Relaxed structures from a DFT study of one Ga atom on free-standing monolayer h-BN with a 21.8° tilt boundary of pentagons and heptagons, with B-B bonds

They can include metastable forms and reference structures, such as a clean host or a free molecule. Learned potentials proposed many of the starting structures, and made any amorphous part.

A slab (B48GaN48, net moment 1 μB), relaxed in r2SCAN+rVV10:
97
Lattice="13.252 0 0 0 19.331 0 0 0 14" pbc="T T F"
N 10.023 9.665 4.949
N 3.398 9.664 4.967
B 4.26 8.556 5.087
B 10.886 8.557 5.066
N 5.633 8.948 5.137
N 12.26 8.948 5.121
N 5.634 10.377 5.149
N 12.26 10.377 5.137
B 4.261 10.77 5.107
B 10.887 10.769 5.092
B 2.003 9.663 5.226
B 8.629 9.662 5.214
N 3.768 7.266 5.311
N 10.394 7.266 5.283
N 10.395 12.055 5.339
B 8.968 7.138 5.435
B 0.024 7.979 5.351
B 6.65 7.977 5.354
N 1.434 8.3 5.37
N 8.06 8.299 5.357
N 1.435 11.022 5.394
N 8.061 11.021 5.388
B 0.025 11.343 5.382
B 6.651 11.343 5.388
N 3.769 12.056 5.353
N 6.155 6.601 5.544
N 12.782 6.601 5.535
B 2.343 7.14 5.461
B 2.344 12.182 5.502
B 8.97 12.181 5.491
B 4.742 6.254 5.582
B 11.369 6.256 5.556
N 6.157 12.717 5.599
N 12.783 12.716 5.59
B 4.744 13.064 5.638
B 11.371 13.061 5.623
N 1.873 5.805 5.745
N 8.499 5.802 5.711
B 0.461 5.53 5.792
B 7.087 5.525 5.78
N 1.875 13.512 5.798
N 8.501 13.513 5.787
B 0.463 13.788 5.848
B 9.451 4.735 5.943
N 4.262 4.939 5.909
N 10.887 4.939 5.871
B 7.088 13.79 5.851
B 2.826 4.738 5.988
N 4.264 14.376 5.974
N 10.889 14.375 5.953
B 2.828 14.58 6.047
B 9.454 14.578 6.028
B 11.836 3.879 6.122
N 6.619 4.185 6.076
N 13.243 4.189 6.087
N 13.245 15.126 6.143
B 5.213 3.874 6.15
N 6.621 15.129 6.15
B 5.214 15.441 6.216
B 11.841 15.436 6.195
N 8.973 3.427 6.301
N 11.367 2.541 6.414
B 0.926 3.145 6.404
B 7.553 3.131 6.362
N 2.346 3.433 6.355
N 2.35 15.884 6.407
N 8.977 15.886 6.387
B 0.927 16.18 6.444
B 7.556 16.183 6.435
N 4.754 2.538 6.461
N 4.753 16.779 6.516
N 11.374 16.776 6.489
B 12.277 1.421 6.647
B 3.326 2.403 6.636
B 9.944 2.408 6.597
B 5.664 1.396 6.654
N 0.429 1.797 6.724
N 7.075 1.783 6.678
B 3.324 16.914 6.691
B 9.949 16.91 6.67
N 0.437 17.521 6.741
N 7.076 17.535 6.729
B 5.665 17.922 6.69
B 12.293 17.9 6.681
N 5.125 19.326 6.812
N 11.75 19.327 6.844
B 1.445 0.805 7.028
B 8.068 0.828 7.023
B 3.681 19.325 7.04
B 10.296 -0.002 7.056
N 2.854 1.166 7.079
N 9.469 1.176 7.076
N 2.848 18.157 7.127
N 9.471 18.152 7.12
B 1.438 18.507 7.056
B 8.069 18.499 7.051
Ga 0.172 0.578 9.051

A slab (B48GaN48, net moment 1 μB), relaxed in r2SCAN+rVV10:
97
Lattice="13.252 0 0 0 19.331 0 0 0 14" pbc="T T F"
N 10.027 9.666 4.844
N 3.4 9.666 4.858
B 4.263 8.559 4.985
B 10.89 8.559 4.976
N 5.636 8.951 5.031
N 12.263 8.951 5.028
N 5.636 10.38 5.036
N 12.264 10.38 5.03
B 4.263 10.772 4.992
B 10.89 10.772 4.979
B 2.006 9.665 5.124
B 8.633 9.666 5.109
N 3.771 7.27 5.222
N 10.398 7.271 5.209
N 3.771 12.06 5.235
N 10.398 12.06 5.217
B 0.028 7.983 5.266
B 6.654 7.983 5.262
N 1.438 8.304 5.28
N 8.064 8.305 5.267
N 1.438 11.026 5.286
N 8.064 11.026 5.272
B 0.028 11.347 5.273
B 6.654 11.347 5.27
B 2.346 7.144 5.376
B 8.973 7.145 5.36
B 2.346 12.186 5.387
B 8.973 12.185 5.369
B 4.746 6.262 5.504
B 11.373 6.263 5.492
N 6.159 6.608 5.464
N 12.786 6.608 5.464
N 6.159 12.721 5.477
N 12.786 12.722 5.474
B 4.746 13.067 5.517
B 11.373 13.067 5.502
N 8.503 5.812 5.649
B 0.464 5.535 5.72
B 7.091 5.536 5.711
N 1.877 5.811 5.669
N 1.877 13.519 5.681
N 8.503 13.518 5.661
B 0.464 13.795 5.731
B 7.091 13.793 5.725
N 4.266 4.949 5.841
N 10.892 4.949 5.819
N 10.892 14.38 5.832
B 2.83 4.745 5.918
B 9.457 4.747 5.89
N 4.266 14.381 5.853
B 2.83 14.584 5.928
B 9.457 14.583 5.904
N 6.622 4.196 6.01
N 13.248 4.196 6.013
N 6.622 15.133 6.023
N 13.248 15.134 6.023
B 5.218 3.887 6.083
B 11.841 3.885 6.067
B 5.218 15.442 6.094
B 11.842 15.445 6.078
N 8.978 3.441 6.248
B 0.924 3.139 6.314
B 7.559 3.144 6.296
N 2.353 3.439 6.286
N 2.353 15.892 6.293
N 8.978 15.889 6.262
B 0.924 16.192 6.321
B 7.559 16.186 6.308
N 4.755 2.549 6.395
N 11.375 2.55 6.368
N 4.755 16.782 6.402
N 11.375 16.78 6.378
B 9.951 2.418 6.538
B 9.951 16.913 6.548
B 5.674 1.407 6.562
B 12.286 1.411 6.562
N 0.435 1.799 6.606
N 7.078 1.793 6.593
B 3.331 2.424 6.576
B 3.331 16.908 6.58
N 0.435 17.534 6.608
N 7.078 17.538 6.601
B 5.674 17.924 6.567
B 12.286 17.921 6.566
N 5.135 0 6.686
N 11.739 0 6.702
B 3.701 0.001 6.922
B 10.302 0.001 6.931
B 1.424 0.812 6.923
B 8.073 0.83 6.922
B 1.425 18.521 6.92
B 8.073 18.502 6.925
N 2.853 1.167 7.014
N 9.469 1.177 6.985
N 2.852 18.166 7.01
N 9.469 18.155 6.99
Ga 2.257 0.009 9.156

A slab (B48GaN48, net moment 1 μB), relaxed in r2SCAN+rVV10:
97
Lattice="13.252 0 0 0 19.331 0 0 0 14" pbc="T T F"
N 10.017 9.637 4.948
N 3.391 9.637 4.966
B 4.254 8.532 5.108
B 10.88 8.533 5.095
N 5.627 8.925 5.149
N 12.253 8.925 5.138
N 5.626 10.354 5.134
N 12.253 10.354 5.118
B 4.253 10.746 5.083
B 10.88 10.745 5.062
B 1.997 9.639 5.225
B 8.622 9.64 5.213
N 10.388 7.248 5.344
B 0.018 11.323 5.346
B 6.643 11.325 5.349
N 3.761 12.037 5.305
N 10.387 12.037 5.275
N 3.763 7.246 5.355
B 0.018 7.96 5.384
B 6.644 7.959 5.389
N 1.428 8.28 5.394
N 8.054 8.281 5.39
N 1.427 11.002 5.367
N 8.054 11.004 5.353
B 8.962 12.165 5.428
B 2.337 7.12 5.503
B 8.963 7.122 5.495
B 2.336 12.163 5.457
N 6.148 12.702 5.537
N 12.775 12.701 5.529
B 11.362 13.047 5.549
B 4.738 6.238 5.64
B 11.364 6.241 5.627
N 6.15 6.585 5.602
N 12.776 6.586 5.593
B 4.736 13.048 5.577
N 1.866 13.497 5.742
N 8.492 13.502 5.703
N 1.868 5.789 5.798
N 8.494 5.789 5.792
B 0.454 13.772 5.787
B 7.08 13.778 5.773
B 0.456 5.514 5.851
B 7.082 5.513 5.854
N 4.255 14.363 5.905
N 10.88 14.364 5.864
B 9.445 14.569 5.935
B 2.821 4.722 6.046
B 9.447 4.724 6.032
N 4.258 4.925 5.973
N 10.882 4.928 5.957
B 2.819 14.564 5.986
N 13.238 4.176 6.145
N 6.612 15.118 6.069
N 13.236 15.113 6.083
B 5.207 15.428 6.146
B 11.829 15.423 6.116
B 5.208 3.861 6.217
B 11.834 3.867 6.199
N 6.614 4.173 6.153
N 8.966 15.876 6.293
B 0.921 3.122 6.445
B 7.549 3.12 6.439
N 2.343 3.418 6.407
N 8.97 3.417 6.392
N 2.34 15.869 6.353
B 0.919 16.157 6.402
B 7.546 16.172 6.355
N 11.361 16.762 6.409
N 4.747 2.523 6.518
N 11.367 2.526 6.493
N 4.747 16.764 6.458
B 3.319 16.898 6.634
B 9.938 16.894 6.592
B 12.27 17.882 6.645
B 5.659 1.38 6.691
B 12.286 1.402 6.684
N 0.43 1.781 6.744
N 7.07 1.767 6.732
B 3.317 2.387 6.691
B 9.942 2.393 6.675
N 0.423 17.505 6.722
N 7.068 17.519 6.673
B 5.657 17.906 6.651
N 5.119 19.307 6.811
N 11.743 19.306 6.845
B 1.438 18.496 7.026
B 8.061 18.474 7.021
B 3.674 19.307 7.04
B 1.431 0.794 7.058
B 8.062 0.803 7.053
N 2.842 1.145 7.129
N 9.464 1.149 7.125
N 2.847 18.136 7.078
N 9.463 18.126 7.074
B 10.29 19.303 7.057
Ga 0.169 18.729 9.052

A slab (B48GaN48, net moment 1 μB), relaxed in r2SCAN+rVV10:
97
Lattice="13.252 0 0 0 19.331 0 0 0 14" pbc="T T F"
N 10.026 9.659 4.942
N 3.4 9.658 4.958
B 4.262 8.552 5.095
B 10.889 8.553 5.076
N 5.635 8.945 5.138
N 12.262 8.945 5.125
N 5.636 10.373 5.132
N 12.262 10.374 5.12
B 4.263 10.766 5.083
B 10.889 10.766 5.069
B 2.006 9.66 5.219
B 8.632 9.66 5.207
N 3.77 7.265 5.337
N 10.396 7.265 5.313
N 3.772 12.055 5.311
N 10.397 12.055 5.297
B 0.027 7.979 5.367
B 6.653 7.977 5.369
N 1.436 8.3 5.382
N 8.063 8.299 5.37
N 1.437 11.021 5.368
N 8.064 11.021 5.362
B 0.028 11.342 5.352
B 6.654 11.343 5.358
B 8.972 12.182 5.449
B 2.345 7.14 5.488
B 8.971 7.139 5.464
B 2.346 12.182 5.46
N 12.785 12.718 5.543
B 4.745 6.256 5.618
B 11.371 6.259 5.595
N 6.157 6.602 5.575
N 12.784 6.603 5.569
N 6.16 12.719 5.553
B 4.747 13.066 5.587
B 11.373 13.064 5.571
N 1.877 13.516 5.743
N 8.503 13.517 5.733
B 0.464 5.534 5.832
B 7.089 5.528 5.819
N 1.875 5.808 5.786
N 8.501 5.805 5.752
B 0.465 13.792 5.794
B 7.091 13.793 5.797
N 10.889 4.944 5.918
N 4.267 14.381 5.914
N 10.892 14.38 5.893
B 2.828 4.741 6.032
B 9.454 4.739 5.988
N 4.264 4.943 5.953
B 2.83 14.584 5.988
B 9.457 14.583 5.969
N 6.621 4.188 6.115
N 13.245 4.193 6.129
N 6.623 15.133 6.095
N 13.248 15.131 6.086
B 11.843 15.44 6.141
B 5.216 3.877 6.188
B 11.838 3.883 6.162
B 5.217 15.445 6.162
N 8.975 3.43 6.34
N 8.979 15.889 6.333
N 11.37 2.543 6.443
B 0.928 3.147 6.44
B 7.555 3.133 6.395
N 2.349 3.436 6.395
N 2.352 15.887 6.351
B 0.93 16.182 6.394
B 7.558 16.185 6.386
N 11.377 16.778 6.447
N 4.756 2.539 6.489
N 4.756 16.78 6.473
B 9.947 2.408 6.626
B 3.326 16.914 6.647
B 9.952 16.909 6.629
B 5.667 1.395 6.666
B 12.279 1.419 6.662
N 0.432 1.796 6.746
N 7.078 1.782 6.696
B 3.329 2.403 6.664
N 0.439 17.52 6.708
N 7.079 17.534 6.696
B 5.668 17.921 6.662
B 12.295 17.899 6.655
N 5.128 19.323 6.805
N 11.752 19.324 6.839
B 1.447 0.8 7.038
B 8.07 0.822 7.029
B 1.44 18.501 7.036
B 8.071 18.493 7.032
B 3.683 19.32 7.034
N 2.857 1.16 7.094
N 9.472 1.169 7.089
N 9.473 18.145 7.097
N 2.851 18.15 7.101
B 10.299 19.323 7.051
Ga 0.176 0.553 9.058

A slab (B48GaN48, net moment 1 μB), relaxed in r2SCAN+rVV10:
97
Lattice="13.252 0 0 0 19.331 0 0 0 14" pbc="T T F"
Ga 0.842 0.052 5.784
N 3.398 9.655 6.043
N 10.021 9.655 6.036
B 10.885 10.764 6.147
B 4.26 8.551 6.195
B 10.885 8.552 6.188
N 5.633 8.944 6.238
N 12.258 8.944 6.226
N 5.633 10.373 6.213
N 12.258 10.372 6.2
B 4.261 10.765 6.154
B 2.003 9.659 6.302
B 8.628 9.659 6.306
N 3.769 7.266 6.447
N 1.434 11.023 6.435
N 8.06 11.021 6.445
B 0.024 11.342 6.422
B 6.65 11.344 6.433
N 3.769 12.058 6.363
N 10.393 12.055 6.366
N 10.393 7.269 6.45
B 0.024 7.981 6.476
B 6.65 7.98 6.488
N 1.434 8.3 6.48
N 8.06 8.302 6.49
B 2.343 12.185 6.513
B 8.968 12.182 6.525
B 2.343 7.141 6.591
B 8.968 7.144 6.604
N 6.155 12.721 6.615
N 12.781 12.719 6.607
B 4.743 13.069 6.64
B 11.368 13.064 6.642
B 4.743 6.26 6.737
B 11.368 6.265 6.74
N 6.155 6.607 6.706
N 12.781 6.61 6.697
N 1.873 13.522 6.784
N 8.499 13.516 6.809
B 0.461 13.792 6.847
B 0.461 5.539 6.948
N 1.873 5.808 6.885
N 8.499 5.815 6.911
B 7.087 13.794 6.865
B 7.087 5.537 6.967
N 4.263 14.386 6.96
N 10.887 14.377 6.975
B 2.827 14.591 7.02
B 2.827 4.74 7.127
N 4.263 4.946 7.068
N 10.886 4.955 7.083
B 9.451 14.58 7.052
N 13.242 15.132 7.141
N 13.242 4.2 7.245
B 9.451 4.751 7.159
N 6.62 15.133 7.161
B 5.215 15.447 7.22
B 11.836 15.438 7.221
B 5.215 3.883 7.32
B 11.836 3.892 7.321
N 6.619 4.198 7.265
N 2.348 15.902 7.365
N 8.973 15.885 7.418
B 0.925 16.185 7.414
B 0.925 3.144 7.506
N 2.348 3.428 7.467
N 8.973 3.445 7.52
B 7.553 16.184 7.464
N 4.755 16.78 7.539
N 11.37 16.771 7.545
N 4.755 2.545 7.619
N 11.369 2.555 7.625
B 7.553 3.143 7.556
B 3.328 16.917 7.698
B 9.944 16.904 7.717
N 0.433 17.536 7.702
B 12.274 17.91 7.724
B 5.665 1.4 7.797
B 12.273 1.411 7.771
N 0.432 1.787 7.764
N 7.073 1.789 7.839
B 3.328 2.405 7.779
B 9.944 2.418 7.795
N 7.073 17.532 7.778
B 5.665 17.921 7.751
N 5.125 19.324 7.918
N 11.734 19.324 7.898
B 1.454 18.51 8.019
B 1.455 0.804 8.053
B 8.066 0.82 8.147
B 8.066 18.491 8.117
B 10.293 19.321 8.132
N 2.854 1.164 8.216
N 9.465 1.166 8.213
N 2.854 18.146 8.167
N 9.465 18.144 8.169
B 3.684 19.32 8.156

A slab (B48GaN48, net moment 1 μB), relaxed in r2SCAN+rVV10:
97
Lattice="13.252 0 0 0 19.331 0 0 0 14" pbc="T T F"
Ga 11.331 18.428 5.538
N 3.402 9.662 6.29
N 10.028 9.662 6.28
B 4.265 8.556 6.426
B 10.891 8.557 6.425
N 12.264 10.379 6.443
B 4.265 10.769 6.412
B 10.891 10.771 6.387
N 5.638 8.948 6.472
N 12.264 8.95 6.467
B 2.007 9.663 6.544
B 8.633 9.664 6.54
N 5.638 10.377 6.463
N 3.773 12.059 6.636
N 10.399 12.065 6.594
N 3.773 7.268 6.663
N 10.399 7.271 6.668
B 0.029 7.982 6.701
B 6.655 7.98 6.707
N 1.439 8.302 6.706
N 8.065 8.304 6.712
N 1.438 11.026 6.688
N 8.066 11.028 6.679
B 0.029 11.35 6.666
B 6.655 11.348 6.679
B 2.348 7.142 6.807
B 8.973 7.143 6.813
B 2.347 12.186 6.783
B 8.974 12.191 6.752
N 12.787 12.73 6.841
B 4.748 6.258 6.943
B 11.374 6.261 6.939
N 6.161 6.605 6.911
N 12.786 6.606 6.904
N 6.161 12.725 6.872
B 4.748 13.069 6.913
B 11.375 13.076 6.86
N 8.504 13.528 7.029
B 0.466 5.531 7.147
N 1.878 5.807 7.093
N 8.503 5.808 7.099
N 1.878 13.521 7.067
B 0.467 13.802 7.101
B 7.092 13.801 7.109
B 7.091 5.53 7.159
N 4.268 14.382 7.247
N 10.893 14.397 7.168
B 2.831 4.74 7.333
B 9.456 4.74 7.332
N 4.267 4.943 7.267
N 10.892 4.944 7.258
B 2.833 14.584 7.323
B 9.455 14.598 7.257
N 13.249 4.188 7.434
N 6.623 15.139 7.415
N 13.25 15.146 7.389
B 11.845 15.455 7.412
B 5.217 3.878 7.514
B 11.843 3.882 7.493
N 6.623 4.189 7.453
B 5.218 15.446 7.495
N 8.977 15.9 7.63
B 0.932 3.133 7.721
B 7.556 3.133 7.741
N 2.352 3.431 7.682
N 8.978 3.432 7.685
N 2.355 15.884 7.702
B 0.937 16.185 7.733
B 7.556 16.193 7.706
N 11.374 16.805 7.693
N 4.753 2.54 7.817
N 11.378 2.542 7.786
N 4.755 16.779 7.817
B 9.944 16.927 7.919
B 12.319 17.93 7.915
B 5.663 1.399 8.011
B 12.292 1.411 7.97
N 0.448 1.78 8.017
B 3.325 2.407 7.976
B 9.95 2.408 7.966
B 3.329 16.907 8.001
N 7.075 17.537 8.038
B 5.666 17.921 8.007
N 11.735 -0.001 8.087
N 7.074 1.783 8.05
N 0.458 17.525 8.068
N 5.114 19.325 8.15
B 1.442 0.818 8.364
B 8.068 0.821 8.386
N 2.839 1.167 8.421
N 9.469 1.169 8.422
N 9.47 18.141 8.449
B 1.448 18.488 8.401
B 8.07 18.491 8.396
B 3.675 19.322 8.383
B 10.293 19.324 8.352
N 2.848 18.144 8.462

A slab (B48GaN48, net moment 1 μB), relaxed in r2SCAN+rVV10:
97
Lattice="13.252 0 0 0 19.331 0 0 0 14" pbc="T T F"
Ga 0.842 19.306 5.788
N 3.394 9.67 6.046
N 10.018 9.67 6.029
B 10.881 8.562 6.148
B 4.257 8.561 6.167
N 5.629 8.954 6.222
N 12.255 8.953 6.198
N 5.629 10.382 6.235
N 12.255 10.382 6.214
B 4.257 10.775 6.189
B 10.881 10.774 6.173
B 2 9.667 6.303
B 8.625 9.667 6.302
N 3.765 7.27 6.388
N 10.389 7.272 6.377
B 0.02 7.985 6.431
B 6.646 7.984 6.447
N 1.43 8.305 6.446
N 3.765 12.062 6.432
N 10.389 12.059 6.427
B 2.339 7.144 6.534
B 8.965 7.146 6.537
N 8.056 8.306 6.452
N 1.43 11.027 6.47
N 8.056 11.026 6.478
B 0.02 11.347 6.462
B 6.646 11.348 6.477
N 6.152 6.608 6.639
N 12.777 6.609 6.623
B 2.339 12.187 6.577
B 8.965 12.184 6.585
B 4.739 6.26 6.667
B 11.365 6.264 6.658
N 6.152 12.721 6.689
N 12.777 12.719 6.676
B 4.74 13.069 6.721
B 11.365 13.064 6.717
N 1.87 5.807 6.81
N 8.495 5.813 6.829
B 0.457 5.537 6.869
B 7.083 5.536 6.89
N 1.87 13.521 6.867
N 8.495 13.514 6.889
B 0.457 13.791 6.928
B 7.083 13.792 6.948
B 2.823 4.739 7.05
N 4.259 4.944 6.991
N 10.883 4.952 6.994
B 9.448 4.748 7.073
N 4.259 14.383 7.051
N 10.883 14.375 7.06
B 2.823 14.589 7.11
B 9.447 14.578 7.137
B 5.211 3.883 7.25
B 11.832 3.89 7.241
N 6.616 4.197 7.19
N 13.238 4.198 7.164
N 6.616 15.131 7.248
N 13.238 15.129 7.225
B 5.211 15.445 7.306
B 11.832 15.437 7.301
B 0.921 3.144 7.438
N 2.344 3.428 7.395
N 8.969 3.444 7.441
B 7.549 3.145 7.488
N 2.344 15.9 7.452
N 8.969 15.884 7.5
B 0.921 16.184 7.491
B 7.549 16.185 7.541
N 4.752 2.549 7.566
N 11.366 2.557 7.562
N 4.752 16.782 7.61
N 11.366 16.773 7.609
B 12.27 1.417 7.737
N 0.429 1.792 7.72
B 3.324 2.412 7.725
B 9.94 2.423 7.735
B 5.661 1.407 7.769
N 7.07 1.796 7.797
B 3.324 16.921 7.769
B 9.94 16.909 7.78
N 0.429 17.54 7.754
N 7.07 17.538 7.831
B 5.662 17.927 7.794
B 12.27 17.916 7.764
N 5.122 0.003 7.926
N 11.73 0.002 7.9
B 1.45 0.816 8.033
B 10.29 0.004 8.135
B 8.063 0.834 8.128
B 1.451 18.521 8.051
B 8.063 18.505 8.145
B 3.68 0.004 8.164
N 2.85 1.18 8.187
N 9.462 1.181 8.181
N 2.85 18.16 8.212
N 9.462 18.158 8.206

A slab (B48GaN48, net moment 1 μB), relaxed in r2SCAN+rVV10:
97
Lattice="13.252 0 0 0 19.331 0 0 0 14" pbc="T T F"
Ga 2.291 0.035 5.824
N 3.402 9.661 6.015
N 10.028 9.661 6.005
B 4.266 10.768 6.138
B 10.891 10.768 6.134
B 4.265 8.557 6.161
B 10.892 8.556 6.151
N 5.639 8.949 6.202
N 12.265 8.949 6.197
N 5.639 10.377 6.188
N 12.264 10.376 6.186
B 2.009 9.663 6.287
B 8.636 9.663 6.279
N 3.773 7.274 6.42
N 10.399 7.273 6.407
N 1.439 11.021 6.44
N 8.066 11.022 6.435
B 0.029 11.341 6.429
B 6.656 11.342 6.426
N 3.773 12.056 6.375
N 10.399 12.055 6.373
B 0.029 7.988 6.456
B 6.656 7.986 6.452
N 1.439 8.308 6.464
N 8.066 8.306 6.454
B 2.348 12.178 6.536
B 8.975 12.18 6.531
B 8.975 7.149 6.564
B 2.348 7.153 6.579
N 6.162 12.716 6.629
N 12.786 12.713 6.634
B 4.749 6.272 6.715
B 11.374 6.271 6.711
N 6.162 6.615 6.673
N 12.786 6.618 6.678
B 4.749 13.061 6.663
B 11.374 13.06 6.666
N 1.878 13.507 6.835
N 8.505 13.51 6.828
B 7.095 5.547 6.936
N 1.878 5.827 6.893
N 8.505 5.822 6.873
B 0.465 13.782 6.897
B 7.095 13.785 6.888
B 0.465 5.552 6.952
N 4.269 14.373 7.002
N 10.892 14.37 7.007
B 2.832 4.765 7.137
B 9.458 4.759 7.126
N 4.269 4.962 7.061
N 10.892 4.963 7.058
B 2.832 14.57 7.074
B 9.458 14.574 7.077
N 6.627 4.211 7.244
N 6.627 15.123 7.192
N 13.245 15.116 7.205
B 5.225 3.903 7.307
B 11.841 3.902 7.314
N 13.245 4.22 7.265
B 5.225 15.431 7.251
B 11.841 15.431 7.262
N 2.352 15.879 7.417
N 8.979 15.879 7.437
B 0.921 3.161 7.548
B 7.562 3.155 7.526
N 2.352 3.458 7.486
N 8.979 3.453 7.485
B 0.922 16.174 7.486
B 7.562 16.177 7.481
N 4.765 16.773 7.546
N 4.765 2.56 7.597
N 11.373 2.564 7.604
N 11.373 16.768 7.562
B 3.337 2.434 7.71
B 3.336 16.9 7.653
B 9.95 16.904 7.722
B 5.681 17.917 7.738
B 5.681 1.413 7.766
B 12.284 1.422 7.784
N 0.427 1.823 7.829
N 7.083 1.8 7.809
B 9.95 2.425 7.761
N 0.427 17.509 7.78
N 7.082 17.529 7.777
B 12.283 17.908 7.754
N 5.15 -0.002 7.874
N 11.744 -0.002 7.889
B 1.42 0.807 8.006
N 2.848 1.153 8.019
N 2.848 18.175 7.979
B 1.419 18.521 7.978
B 3.705 19.329 8.008
B 8.076 0.827 8.111
B 8.075 18.497 8.095
B 10.305 19.328 8.108
N 9.471 1.172 8.176
N 9.47 18.152 8.151
